Relaxed structures from a DFT study of the aqueous equilibrium [Zn(NH3)3(H2O)3]²⁺ ⇌ [Zn(NH3)3(OH)]⁺ + 2 H2O + H⁺

They can include metastable forms and fragments. Learned potentials proposed many of the starting structures.

A dissolved species (11 H, 3 N, 1 O and 1 Zn atoms, charge +2, singlet), relaxed in B3LYP-D4 in a continuum of water:
16
pbc="F F F"
Zn -0.005 0.031 0.034
N -0.867 -0.42 1.814
H -1.735 0.104 1.962
H -1.105 -1.414 1.884
H -0.252 -0.206 2.604
N 1.604 -1.116 -0.433
H 1.404 -2.116 -0.335
H 1.911 -0.967 -1.399
H 2.408 -0.915 0.169
N 0.269 2.012 -0.309
H -0.599 2.545 -0.194
H 0.606 2.195 -1.259
H 0.955 2.421 0.332
O -1.497 -0.468 -1.323
H -1.805 -1.389 -1.289
H -1.293 -0.296 -2.258

A dissolved species (13 H, 3 N, 2 O and 1 Zn atoms, charge +2, singlet), relaxed in B3LYP-D4 in a continuum of water:
19
pbc="F F F"
Zn -0.027 0.013 -0.032
N -0.817 1.056 -1.601
H -0.307 0.878 -2.471
H -1.796 0.814 -1.777
H -0.783 2.067 -1.443
N -0.125 0.784 1.862
H 0.009 1.799 1.87
H 0.594 0.388 2.473
H -1.027 0.599 2.31
N 0.903 -1.784 -0.34
H 1.025 -2.303 0.535
H 0.371 -2.391 -0.969
H 1.835 -1.673 -0.748
O 1.906 1.167 -0.324
O -1.976 -1.103 0.208
H 2.603 0.935 0.311
H -1.965 -1.758 0.925
H 2.314 1.041 -1.196
H -2.736 -0.532 0.407

A dissolved species (15 H, 3 N, 3 O and 1 Zn atoms, charge +2, singlet), relaxed in B3LYP-D4 in a continuum of water:
22
pbc="F F F"
Zn -0.012 0.007 0.01
N 0.546 1.718 1.13
H -0.191 2.429 1.141
H 0.75 1.495 2.108
H 1.383 2.17 0.752
N -1.549 0.862 -1.172
H -2.454 0.854 -0.694
H -1.68 0.36 -2.054
H -1.357 1.837 -1.416
N -1.197 -0.98 1.463
H -0.705 -1.772 1.884
H -1.465 -0.359 2.231
H -2.066 -1.351 1.07
O 1.418 0.542 -1.654
O -0.065 -1.904 -1.189
O 1.866 -0.981 0.773
H 2.342 0.504 -1.359
H 0.218 -1.747 -2.104
H 2.01 -0.874 1.726
H 1.847 -1.94 0.628
H 1.304 1.438 -2.009
H -0.943 -2.309 -1.264

A dissolved species (13 H, 3 N, 2 O and 1 Zn atoms, charge +2, singlet), relaxed in B3LYP-D4 in a continuum of water:
19
pbc="F F F"
Zn 0.085 -0.001 0.042
N -0.787 1.502 1.135
H -1.295 2.158 0.534
H -1.465 1.14 1.812
H -0.104 2.053 1.661
N 2.07 0.71 -0.067
H 2.497 0.774 0.862
H 2.131 1.644 -0.482
H 2.671 0.099 -0.626
N 0.426 -1.876 0.808
H -0.284 -2.148 1.493
H 0.411 -2.588 0.072
H 1.336 -1.953 1.271
O -0.069 0.072 -2.055
O -2.113 -0.776 -0.2
H -0.974 0.088 -2.408
H -2.206 -1.549 -0.78
H 0.41 0.778 -2.518
H -2.741 -0.126 -0.554

A dissolved species with 12 outer waters (37 H, 3 N, 14 O and 1 Zn atoms, charge +2, singlet), relaxed in B3LYP-D4 in a continuum of water:
55
pbc="F F F"
Zn -0.54 1.024 -0.237
N -1.512 2.116 -1.688
H -2.526 1.987 -1.65
H -1.34 3.12 -1.596
H -1.206 1.848 -2.629
N 0.578 1.91 1.23
H 1.188 2.634 0.838
H 1.185 1.204 1.671
H 0.018 2.341 1.968
N -0.6 -1.015 -0.415
H -0.447 -1.479 0.489
H -1.503 -1.336 -0.776
H 0.113 -1.364 -1.057
O 1.342 1.061 -1.547
O -2.343 1.123 1.016
H 1.78 1.93 -1.389
H -2.263 0.603 1.849
H 1.971 0.371 -1.19
H -3.08 0.687 0.525
O 2.409 3.496 -0.821
H 2.152 4.26 -1.361
H 3.378 3.532 -0.79
O 2.125 -0.48 2.121
H 2.792 -0.644 2.824
H 1.365 -1.08 2.309
O -4.255 -0.29 -0.326
H -3.867 -0.843 -1.053
H -5.06 0.109 -0.689
O 2.935 -0.795 -0.474
H 3.863 -0.477 -0.533
H 2.692 -0.719 0.482
O -4.361 -1.852 1.952
H -4.43 -1.306 1.132
H -5.236 -1.807 2.365
O -3.198 -1.909 -2.204
H -3.226 -2.847 -1.96
H -2.42 -1.815 -2.813
O -0.11 -2.04 2.399
H -0.89 -1.571 2.787
H -0.089 -2.914 2.816
O -2.289 -0.612 3.168
H -2.476 -0.341 4.079
H -3.099 -1.089 2.845
O 5.529 0.242 -0.69
H 5.799 0.333 -1.617
H 6.218 -0.312 -0.291
O 4.063 -0.905 4.087
H 4.782 -1.475 3.77
H 4.506 -0.081 4.347
O -1.088 -1.699 -3.901
H -0.417 -2.362 -3.677
H -0.601 -0.836 -3.917
O 0.176 0.709 -3.951
H 0.785 0.831 -4.694
H 0.723 0.826 -3.132

A dissolved species with 12 outer waters (35 H, 3 N, 13 O and 1 Zn atoms, charge +2, singlet), relaxed in B3LYP-D4 in a continuum of water:
52
pbc="F F F"
Zn 0.241 -0.879 0.429
N -0.063 -1.051 2.431
H -1.038 -0.854 2.693
H 0.179 -1.973 2.8
H 0.511 -0.355 2.92
N 1.934 -1.824 -0.167
H 2.26 -2.511 0.516
H 1.823 -2.313 -1.064
H 2.681 -1.125 -0.288
N 0.16 1.065 -0.158
H -0.462 1.593 0.47
H -0.187 1.17 -1.114
H 1.08 1.512 -0.116
O -1.357 -1.727 -0.529
H -1.157 -2.657 -0.842
H -1.57 -1.2 -1.356
O -2.867 -0.02 2.871
H -3.493 -0.009 3.61
H -3.291 -0.566 2.16
O 1.058 1.699 3.126
H 1.164 2.141 3.981
H 0.146 1.941 2.812
O 2.353 1.242 -2.875
H 1.908 2.08 -2.681
H 2.83 1.003 -2.039
O -0.656 -4.131 -1.407
H -1.318 -4.572 -1.961
H 0.058 -3.837 -2.028
O -3.75 -1.614 0.859
H -4.392 -1.219 0.25
H -2.914 -1.684 0.338
O -1.401 2.174 2.102
H -1.865 3.021 2.29
H -2.005 1.451 2.392
O 0.647 -0.598 -3.84
H 1.281 0.085 -3.486
H 0.678 -0.507 -4.805
O 2.937 2.393 1.285
H 2.244 2.166 1.957
H 2.653 3.235 0.899
O -1.795 -0.248 -2.679
H -2.483 -0.579 -3.276
H -0.944 -0.349 -3.176
O 3.659 0.559 -0.574
H 3.414 1.223 0.122
H 4.623 0.605 -0.651
O -2.694 4.577 2.641
H -3.082 4.981 1.849
H -2.099 5.259 2.991
O 1.353 -3.05 -2.87
H 1.116 -2.191 -3.302
H 1.893 -3.534 -3.512

A dissolved species with 12 outer waters (39 H, 3 N, 15 O and 1 Zn atoms, charge +2, singlet), relaxed in B3LYP-D4 in a continuum of water:
58
pbc="F F F"
Zn -1.159 -0.106 0.734
N -0.536 1.352 2.169
H -1.216 2.107 2.281
H -0.393 0.942 3.094
H 0.347 1.792 1.904
N -2.4 1.177 -0.454
H -3.325 1.314 -0.039
H -2.554 0.819 -1.4
H -1.984 2.105 -0.556
N -2.765 -0.93 1.892
H -2.474 -1.774 2.39
H -3.118 -0.28 2.599
H -3.565 -1.192 1.311
O 0.48 0.523 -0.644
O -1.51 -1.805 -0.707
O 0.239 -1.507 1.683
H 1.403 0.297 -0.352
H -1.095 -1.535 -1.559
H 1.065 -1.145 2.082
H 0.503 -2.269 1.128
H 0.457 1.509 -0.692
H -2.474 -1.878 -0.919
O 2.663 2.166 3.309
H 1.848 2.543 3.674
H 2.697 2.478 2.366
O 0.453 -3.583 -0.207
H -0.416 -3.152 -0.397
H 0.255 -4.498 0.04
O -0.12 -0.835 -2.917
H 0.529 -1.575 -2.944
H 0.203 -0.241 -2.195
O 1.716 -2.907 -2.538
H 1.292 -3.279 -1.725
H 1.788 -3.646 -3.162
O 2.894 2.776 0.661
H 3.045 1.852 0.363
H 2.043 3.027 0.239
O -4.088 -1.656 -1.562
H -4.478 -2.454 -1.948
H -3.739 -1.139 -2.328
O 3.02 0.042 0.109
H 2.997 -0.32 1.022
H 3.452 -0.63 -0.474
O -1.513 4.426 0.915
H -2.364 3.958 0.888
H -1.276 4.444 1.856
O 0.445 3.26 -0.601
H 0.479 3.76 -1.43
H -0.273 3.678 -0.062
O 4.055 -1.739 -1.681
H 3.257 -2.217 -2.015
H 4.632 -2.43 -1.321
O -2.757 -0.125 -3.411
H -1.82 -0.425 -3.392
H -2.99 -0.043 -4.348
O 2.534 -0.49 2.777
H 2.567 0.459 3.073
H 3.045 -0.998 3.424

A dissolved species with 12 outer waters (39 H, 3 N, 15 O and 1 Zn atoms, charge +2, singlet), relaxed in B3LYP-D4 in a continuum of water:
58
pbc="F F F"
Zn -0.643 0.158 -0.279
N -2.56 0.699 -1.057
H -2.64 1.708 -1.201
H -3.304 0.439 -0.406
H -2.79 0.258 -1.953
N -1.047 0.666 1.753
H -0.18 0.958 2.214
H -1.422 -0.107 2.307
H -1.708 1.441 1.833
N 0.342 1.957 -0.827
H 1.351 1.841 -0.95
H -0.02 2.305 -1.717
H 0.222 2.708 -0.139
O 1.243 -0.773 0.523
O -1.534 -1.905 -0.086
O 0.108 -0.582 -2.3
H 1.6 -0.186 1.249
H 1.933 -0.809 -0.176
H -2.374 -1.836 0.437
H -0.947 -2.467 0.469
H -0.208 0.062 -2.985
H -0.334 -1.426 -2.537
O -3.638 -1.675 1.61
H -3.034 -1.857 2.371
H -4.269 -2.41 1.601
O 3.674 1.919 -1.238
H 3.578 2.456 -2.038
H 3.379 1.013 -1.495
O -3.097 -0.714 -3.867
H -3.679 -0.998 -4.586
H -2.658 -1.531 -3.532
O -1.042 1.079 -4.11
H -1.827 0.481 -4.171
H -0.651 1.079 -4.997
O -1.64 -2.704 -2.652
H -1.547 -3.654 -2.816
H -1.713 -2.587 -1.671
O 1.988 0.828 2.506
H 2.647 0.448 3.13
H 2.417 1.622 2.098
O 0.267 -2.985 1.689
H 0.822 -2.256 1.31
H 0.802 -3.791 1.664
O 3.827 -0.27 4.291
H 3.398 -0.61 5.092
H 4.298 -1.036 3.927
O -1.636 -2.015 3.448
H -0.919 -2.449 2.931
H -1.737 -2.543 4.253
O 2.982 3.025 1.224
H 2.123 3.495 1.166
H 3.165 2.678 0.321
O 2.751 -0.612 -1.777
H 1.837 -0.648 -2.159
H 3.267 -1.299 -2.223
O 0.407 4.18 1.287
H 0.322 5.118 1.056
H 0.051 4.114 2.187

A dissolved species (10 H, 3 N, 1 O and 1 Zn atoms, charge +1, singlet), relaxed in B3LYP-D4 in a continuum of water:
15
pbc="F F F"
Zn 0.383 -0.18 -0.135
N -1.351 -1.139 -0.753
H -1.338 -2.136 -0.518
H -2.192 -0.744 -0.323
H -1.482 -1.078 -1.767
N 0.104 1.816 -0.626
H 0.885 2.399 -0.312
H 0.024 1.953 -1.638
H -0.745 2.207 -0.207
N 0.413 -0.286 1.932
H -0.42 0.128 2.358
H 0.464 -1.254 2.265
H 1.221 0.203 2.328
O 2.012 -0.954 -0.818
H 2.022 -0.935 -1.785

A dissolved species with 12 outer waters (34 H, 3 N, 13 O and 1 Zn atoms, charge +1, singlet), relaxed in B3LYP-D4 in a continuum of water:
51
pbc="F F F"
Zn -0.636 0.407 0.124
N -2.205 -0.66 -0.68
H -2.234 -1.572 -0.211
H -3.107 -0.208 -0.515
H -2.134 -0.837 -1.692
N -0.958 2.406 -0.148
H -0.158 2.962 0.18
H -1.1 2.635 -1.134
H -1.793 2.726 0.364
N -0.608 -0.169 2.096
H -1.23 0.392 2.687
H -0.91 -1.146 2.151
H 0.326 -0.111 2.515
O 1.104 -0.152 -0.606
H 1.163 0.023 -1.566
O 0.745 2.85 3.549
H 1.256 2.008 3.563
H 0.985 3.241 2.678
O 0.882 -2.736 -0.545
H 1.711 -3.139 -0.248
H 1.035 -1.728 -0.528
O -1.319 -3.044 1.08
H -1.508 -3.984 1.209
H -0.506 -3.018 0.518
O -1.965 -1.326 -3.619
H -1.142 -1.865 -3.532
H -2.66 -1.964 -3.837
O 2.844 1.238 0.688
H 3.725 1.136 0.298
H 2.204 0.672 0.124
O 1.294 0.019 -3.483
H 0.558 0.502 -3.886
H 1.014 -0.928 -3.505
O 1.557 3.618 1
H 2.129 2.826 0.834
H 2.126 4.39 0.866
O 0.438 -2.59 -3.26
H 0.625 -2.787 -2.311
H 0.778 -3.348 -3.79
O 2.18 0.483 3.212
H 2.933 0.241 3.771
H 2.561 0.714 2.327
O -1.864 2.153 3.681
H -0.915 2.453 3.657
H -2.177 2.346 4.577
O -3.346 3.048 1.566
H -3.549 3.986 1.696
H -2.843 2.782 2.376
O 1.363 -4.653 -4.859
H 2.325 -4.77 -4.807
H 1.002 -5.523 -4.626
